Relaxed crystal structures

GeNb2MoO10 (P-4), relaxed in r2SCAN+rVV10:
{"group": "P-4", "cell": {"a": 6.693, "c": 4.058}, "sites": [["Ge", "1a", 0, 0, 0], ["Mo", "1c", 0.5, 0.5, 0], ["Nb", "2g", 0, 0.5, 0.3071], ["O", "2g", 0, 0.5, 0.7455], ["O", "4h", 0.2183, 0.0479, 0.7692], ["O", "4h", 0.7026, 0.5651, 0.2526]]}

TaNbO5 (Pmc21), relaxed in r2SCAN+rVV10:
{"group": "Pmc2_1", "cell": {"a": 3.779, "b": 7.317, "c": 6.206}, "sites": [["Nb", "2a", 0, 0.8695, 0.27], ["Ta", "2a", 0, 0.6298, 0.7181], ["O", "2a", 0, 0.7508, -0.0012], ["O", "2a", 0, 0.8877, 0.61], ["O", "2a", 0, 0.6082, 0.3891], ["O", "2b", 0.5, 0.9076, 0.3021], ["O", "2b", 0.5, 0.5897, 0.6969]]}

Nb9VO25 (P-1), relaxed in r2SCAN+rVV10:
{"group": "P-1", "cell": {"a": 24.246, "b": 5.524, "c": 6.8, "alpha": 104.11, "beta": 111.16, "gamma": 89.83}, "sites": [["Nb", "2i", 0.0206, 0.2529, 0.2196], ["V", "2i", 0.2203, 0.2565, 0.2158], ["Nb", "2i", 0.4192, 0.2551, 0.2183], ["Nb", "2i", 0.6213, 0.2531, 0.2265], ["Nb", "2i", 0.8217, 0.2459, 0.2173], ["Nb", "2i", 0.0763, 0.2504, 0.7792], ["Nb", "2i", 0.273, 0.2458, 0.7682], ["Nb", "2i", 0.4763, 0.2467, 0.7786], ["Nb", "2i", 0.6782, 0.2455, 0.79], ["Nb", "2i", 0.8741, 0.2445, 0.7751], ["O", "2i", 0.0195, 0.2513, 0.5007], ["O", "2i", 0.2201, 0.2486, 0.4767], ["O", "2i", 0.4192, 0.249, 0.4984], ["O", "2i", 0.6225, 0.2558, 0.5076], ["O", "2i", 0.818, 0.2401, 0.493], ["O", "2i", 0.0265, 0.1287, 0.9119], ["O", "2i", 0.2252, 0.1331, 0.9108], ["O", "2i", 0.4256, 0.1275, 0.9087], ["O", "2i", 0.6273, 0.126, 0.9122], ["O", "2i", 0.8267, 0.1289, 0.9125], ["O", "2i", 0.0563, 0.6255, 0.9133], ["O", "2i", 0.2549, 0.6238, 0.9086], ["O", "2i", 0.4555, 0.6287, 0.9092], ["O", "2i", 0.6576, 0.63, 0.9164], ["O", "2i", 0.8516, 0.6371, 0.9056], ["O", "2i", 0.0682, 0.5326, 0.2842], ["O", "2i", 0.2634, 0.5133, 0.2777], ["O", "2i", 0.466, 0.5386, 0.2831], ["O", "2i", 0.6681, 0.5344, 0.2849], ["O", "2i", 0.8663, 0.5379, 0.2835], ["O", "2i", 0.0903, 0.0346, 0.286], ["O", "2i", 0.2859, 0.0307, 0.2706], ["O", "2i", 0.49, 0.0381, 0.283], ["O", "2i", 0.6913, 0.035, 0.2877], ["O", "2i", 0.892, 0.0398, 0.288]]}

Nb9VO25 (P4/n), relaxed in r2SCAN+rVV10:
{"group": "P4/n", "origin": 1, "cell": {"a": 15.727, "c": 3.823}, "sites": [["V", "2a", 0, 0, 0], ["Nb", "2c", 0, 0.5, 0.7147], ["Nb", "8g", 0.2187, 0.606, 0.7543], ["Nb", "8g", 0.1162, 0.8256, 0.7397], ["O", "2c", 0, 0.5, 0.242], ["O", "8g", 0.1162, 0.5513, 0.7509], ["O", "8g", 0.1768, 0.7177, 0.754], ["O", "8g", 0.0115, 0.7806, 0.7456], ["O", "8g", 0.353, 0.6579, 0.7518], ["O", "8g", 0.2487, 0.8879, 0.7475], ["O", "8g", 0.0744, 0.9469, 0.7588]]}
